Relaxed structures: I4/mcm Mo5Si3(100) on I-42d SiO2(001)

1 cell of Mo5Si3(100) on 2 of SiO2(001), with [001] along [100]; the film is strained by +1.4% and −0.1% in the plane and −0.3% along its normal. The learned potential PET-MAD placed the film on the substrate, for up to three pairs of terminations. DFT then relaxed up to 6 Å on each side of the interface, with the rest of the substrate held and the rest of the film rigid, and the same atoms of each slab alone.

The strained slab of I4/mcm Mo5Si3(100) alone (30 Mo and 18 Si atoms), relaxed in r2SCAN+rVV10:
48
Lattice="4.8856 0 0 0 9.7713 0 0 0 26.88" pbc="T T F"
Mo 3.827 2.038 6.889
Mo 1.384 7.373 6.888
Si 0.161 9.59 7.062
Si 2.603 9.592 7.063
Mo 0.16 4.705 7.436
Mo 2.603 4.705 7.436
Mo 1.381 2.034 8.019
Mo 3.824 7.376 8.02
Si 3.823 3.106 9.032
Si 1.38 6.305 9.032
Mo 3.825 0.531 9.358
Mo 1.382 8.881 9.359
Mo 1.381 3.894 9.976
Mo 3.824 5.519 9.976
Si 1.382 1.436 10.49
Si 3.824 7.976 10.491
Mo 3.823 2.493 11.391
Mo 1.381 6.918 11.391
Si 0.159 4.706 12.098
Si 2.603 4.707 12.097
Mo 0.161 9.592 12.097
Mo 2.602 9.591 12.098
Mo 1.38 2.517 12.832
Mo 3.825 6.896 12.834
Si 3.822 1.481 13.702
Si 1.383 7.931 13.701
Mo 3.821 3.961 14.256
Mo 1.384 5.451 14.26
Mo 1.379 0.566 14.74
Mo 3.827 8.846 14.742
Si 1.379 3.067 15.27
Si 3.826 6.346 15.271
Mo 3.824 2.044 16.174
Mo 1.383 7.372 16.174
Mo 0.161 4.707 16.904
Mo 2.604 4.707 16.905
Si 0.158 9.595 16.865
Si 2.602 9.593 16.863
Mo 1.382 2.025 17.585
Mo 3.826 7.391 17.586
Si 3.829 3.058 18.604
Si 1.386 6.358 18.6
Mo 3.819 0.536 18.965
Mo 1.381 8.879 18.962
Mo 1.383 3.901 19.36
Mo 3.83 5.517 19.36
Si 1.375 1.426 20.037
Si 3.82 7.989 20.04

The interface (30 Mo, 40 O and 38 Si atoms), relaxed in r2SCAN+rVV10:
108
Lattice="4.8856 0 0 0 9.7713 0 0 0 46.08" pbc="T T F"
O 2.179 3.161 6.877
O 2.179 8.046 6.877
Si 2.685 4.274 7.764
Si 2.685 9.159 7.764
O 4.204 4.529 8.179
O 4.204 9.415 8.179
O 1.787 0.417 8.624
O 1.787 5.303 8.624
Si 0.332 0.199 9.303
Si 0.332 5.085 9.303
O 4.628 1.563 9.918
O 4.628 6.449 9.918
O 0.553 3.999 10.478
O 0.553 8.884 10.478
Si 0.057 2.606 11.111
Si 0.057 7.492 11.111
O 1.199 1.95 12.042
O 3.629 2.931 11.979
O 1.199 6.835 12.042
O 3.629 7.817 11.979
Si 2.443 2.443 12.945
Si 2.443 7.329 12.945
O 2.97 1.221 13.857
O 1.916 3.664 13.857
O 2.97 6.107 13.857
O 1.916 8.55 13.857
Si 2.443 0 14.769
Si 2.443 4.886 14.769
O 1.221 0.527 15.681
O 3.664 4.359 15.681
O 1.221 5.413 15.681
O 3.664 9.244 15.681
Si 0 0 16.594
Si 0 4.886 16.594
O 4.359 1.221 17.506
O 0.527 3.664 17.506
O 4.359 6.107 17.506
O 0.527 8.55 17.506
Si 0 2.443 18.418
Si 0 7.329 18.418
O 1.236 1.872 19.276
O 3.662 3.01 19.308
O 1.213 6.873 19.387
O 3.666 7.794 19.356
Si 2.402 2.517 20.185
Si 2.454 7.338 20.312
O 1.715 3.746 20.977
O 2.948 1.369 21.173
O 2.136 8.613 21.235
O 2.828 6.116 21.299
Si 2.32 0.2 22.064
Si 2.268 4.809 22.063
O 0.835 0.571 22.583
O 3.513 4.066 22.789
O 0.996 5.244 23.029
O 3.279 0.043 23.384
O 4.727 7.829 23.424
Si 0.012 9.484 23.682
Si 4.663 4.397 23.909
O 0.556 3.246 24.679
Mo 1.067 6.744 24.764
Mo 3.106 7.948 24.868
Si 3.368 5.494 25.609
Si 0.96 9.114 25.788
Mo 0.951 4.434 26.504
Mo 3.375 0.11 26.727
Si 2.177 2.305 27.133
Si 4.603 2.299 27.229
Mo 4.625 7.18 27.229
Mo 2.158 7.166 27.352
Mo 3.369 4.487 27.95
Mo 0.958 0.141 28.091
Si 0.903 5.518 28.883
Si 3.416 8.792 28.928
Mo 3.371 1.573 29.441
Mo 0.962 3.021 29.427
Mo 3.396 6.406 29.928
Mo 0.941 7.929 29.921
Si 0.941 0.667 30.512
Si 3.393 3.944 30.459
Mo 0.947 5.002 31.338
Mo 3.389 9.377 31.34
Mo 2.168 2.304 32.075
Mo 4.61 2.304 32.076
Si 2.167 7.19 32.076
Si 4.611 7.191 32.075
Mo 3.388 5 32.81
Mo 0.948 9.38 32.812
Si 3.391 0.644 33.679
Si 0.945 3.965 33.68
Mo 0.946 6.425 34.21
Mo 3.392 7.956 34.211
Mo 0.95 1.615 34.761
Mo 3.387 2.994 34.759
Si 3.389 5.534 35.208
Si 0.95 8.85 35.209
Mo 3.39 0.137 36.167
Mo 0.945 4.48 36.166
Mo 2.169 7.193 36.817
Mo 4.612 7.193 36.816
Si 2.166 2.307 37.066
Si 4.609 2.306 37.062
Mo 0.95 0.045 37.52
Mo 3.392 4.57 37.518
Si 0.951 5.463 38.533
Si 3.394 8.925 38.536
Mo 3.389 6.505 39.161
Mo 0.946 7.882 39.161

The strained slab of I4/mcm Mo5Si3(100) alone (30 Mo and 18 Si atoms), relaxed in r2SCAN+rVV10:
48
Lattice="4.8856 0 0 0 9.7713 0 0 0 28" pbc="T T F"
Mo 0.905 6.439 6.946
Mo 3.348 7.954 6.946
Si 3.348 5.44 7.487
Si 0.905 8.953 7.488
Mo 3.348 0.052 8.578
Mo 0.906 4.57 8.577
Si 2.127 2.311 9.003
Si 4.57 2.311 9.003
Mo 2.127 7.197 9.237
Mo 4.57 7.197 9.237
Mo 0.905 0.133 9.915
Mo 3.349 4.489 9.915
Si 0.906 5.568 10.858
Si 3.348 8.826 10.858
Mo 3.348 1.589 11.32
Mo 0.906 3.032 11.32
Mo 3.348 6.412 11.86
Mo 0.906 7.981 11.86
Si 0.905 0.685 12.394
Si 3.349 3.936 12.394
Mo 0.906 5.009 13.264
Mo 3.348 9.384 13.266
Mo 2.128 2.311 14
Mo 4.57 2.31 14.002
Si 2.127 7.196 14.002
Si 4.57 7.197 14.001
Mo 3.347 5.007 14.735
Mo 0.907 9.386 14.738
Si 3.35 0.65 15.604
Si 0.904 3.971 15.605
Mo 0.906 6.432 16.136
Mo 3.351 7.963 16.137
Mo 0.909 1.621 16.687
Mo 3.346 3 16.684
Si 3.349 5.54 17.133
Si 0.909 8.857 17.134
Mo 3.349 0.144 18.093
Mo 0.904 4.486 18.092
Mo 2.128 7.199 18.742
Mo 4.571 7.199 18.742
Si 2.125 2.314 18.991
Si 4.568 2.313 18.988
Mo 0.909 0.052 19.446
Mo 3.351 4.577 19.444
Si 0.91 5.47 20.459
Si 3.354 8.931 20.462
Mo 3.348 6.512 21.087
Mo 0.905 7.888 21.087

The interface (30 Mo, 40 O and 38 Si atoms), relaxed in r2SCAN+rVV10:
108
Lattice="4.8856 0 0 0 9.7713 0 0 0 46.08" pbc="T T F"
O 2.179 3.161 7.112
O 2.179 8.046 7.112
Si 2.685 4.274 7.998
Si 2.685 9.159 7.998
O 4.204 4.529 8.414
O 4.204 9.415 8.414
O 1.787 0.417 8.858
O 1.787 5.303 8.858
Si 0.332 0.199 9.537
Si 0.332 5.085 9.537
O 4.628 1.563 10.153
O 4.628 6.449 10.153
O 0.553 3.999 10.713
O 0.553 8.884 10.713
Si 0.057 2.606 11.346
Si 0.057 7.492 11.346
O 3.629 2.931 12.213
O 3.629 7.817 12.213
O 1.199 1.95 12.277
O 1.199 6.835 12.277
Si 2.443 2.443 13.179
Si 2.443 7.329 13.179
O 2.97 1.221 14.091
O 1.916 3.664 14.091
O 2.97 6.107 14.091
O 1.916 8.55 14.091
Si 2.443 0 15.004
Si 2.443 4.886 15.004
O 1.221 0.527 15.916
O 3.664 4.359 15.916
O 1.221 5.413 15.916
O 3.664 9.244 15.916
Si 0 0 16.828
Si 0 4.886 16.828
O 4.359 1.221 17.74
O 0.527 3.664 17.74
O 4.359 6.107 17.74
O 0.527 8.55 17.74
Si 0 2.443 18.653
Si 0 7.329 18.653
O 3.653 7.887 19.524
O 1.232 1.908 19.555
O 3.675 2.935 19.602
O 1.212 6.805 19.572
Si 2.455 7.34 20.448
Si 2.427 2.437 20.503
O 3.015 6.105 21.316
O 1.876 3.691 21.364
O 1.96 8.545 21.387
O 2.904 1.248 21.487
Si 2.408 4.935 22.244
Si 2.498 9.718 22.351
O 1.155 5.558 23.074
O 3.626 4.408 23.166
O 3.778 9.202 23.19
O 1.28 0.306 23.35
Si 0.012 4.909 24.042
Si 0.063 9.53 24.293
O 0.726 3.653 24.821
O 0.479 8.008 25.043
Si 4.12 6.9 25.674
Si 2.36 0.739 25.834
Mo 2.171 3.186 26.344
Mo 4.553 4.495 26.537
Mo 2.184 8.114 26.767
Mo 4.65 9.54 26.752
Si 2.159 5.601 27.239
Si 4.516 2.143 27.326
Mo 4.596 6.625 28.161
Mo 2.165 1.2 28.253
Mo 0.928 3.868 28.936
Mo 3.356 3.898 28.946
Si 0.947 8.775 28.935
Si 3.375 8.767 28.947
Mo 4.605 1.188 29.674
Mo 2.125 6.596 29.665
Si 4.592 5.538 30.526
Si 2.155 2.238 30.56
Mo 4.583 8.019 31.092
Mo 2.145 9.509 31.096
Mo 4.588 3.133 31.578
Mo 2.14 4.624 31.577
Si 4.587 0.651 32.133
Si 2.141 7.104 32.134
Mo 2.143 1.691 33.001
Mo 4.585 6.066 33.003
Si 0.921 3.879 33.737
Si 3.364 3.878 33.739
Mo 0.921 8.763 33.739
Mo 3.365 8.764 33.737
Mo 4.586 1.683 34.44
Mo 2.144 6.075 34.441
Si 2.143 0.633 35.369
Si 4.588 7.125 35.368
Mo 2.142 3.113 35.86
Mo 4.587 4.648 35.861
Mo 2.149 8.075 36.446
Mo 4.588 9.452 36.448
Si 4.583 2.246 36.821
Si 2.143 5.513 36.822
Mo 2.142 1.176 37.846
Mo 4.591 6.578 37.847
Mo 0.92 3.882 38.375
Mo 3.366 3.875 38.377
Si 0.924 8.757 38.719
Si 3.369 8.768 38.722
Mo 4.604 1.257 38.993
Mo 2.161 6.499 38.994

The strained slab of I4/mcm Mo5Si3(100) alone (30 Mo and 18 Si atoms), relaxed in r2SCAN+rVV10:
48
Lattice="4.8856 0 0 0 9.7713 0 0 0 26.88" pbc="T T F"
Si 2.14 0.516 6.823
Si 4.594 7.212 6.822
Mo 2.161 2.973 7.509
Mo 4.602 4.755 7.509
Mo 2.157 7.985 7.914
Mo 4.595 9.515 7.914
Si 4.601 2.264 8.304
Si 2.156 5.465 8.304
Mo 2.159 1.18 9.278
Mo 4.6 6.548 9.278
Mo 0.935 3.863 10.002
Mo 3.378 3.865 10.002
Si 3.377 8.749 10.002
Si 0.934 8.751 10.001
Mo 4.601 1.173 10.717
Mo 2.155 6.556 10.717
Si 2.159 2.221 11.605
Si 4.598 5.506 11.606
Mo 4.597 8.004 12.141
Mo 2.159 9.494 12.145
Mo 4.602 3.118 12.627
Mo 2.154 4.609 12.625
Si 4.601 0.636 13.182
Si 2.154 7.089 13.182
Mo 2.157 1.676 14.05
Mo 4.598 6.051 14.052
Si 0.935 3.864 14.786
Si 3.377 3.863 14.787
Mo 0.935 8.748 14.787
Mo 3.378 8.749 14.786
Mo 4.599 1.668 15.488
Mo 2.158 6.06 15.49
Si 2.157 0.618 16.418
Si 4.601 7.11 16.417
Mo 2.155 3.098 16.909
Mo 4.601 4.633 16.91
Mo 2.163 8.06 17.495
Mo 4.602 9.437 17.496
Si 4.597 2.231 17.87
Si 2.156 5.497 17.871
Mo 2.156 1.161 18.895
Mo 4.604 6.563 18.895
Mo 0.934 3.867 19.424
Mo 3.38 3.86 19.426
Si 0.938 8.742 19.768
Si 3.383 8.753 19.77
Mo 4.617 1.242 20.042
Mo 2.174 6.484 20.043
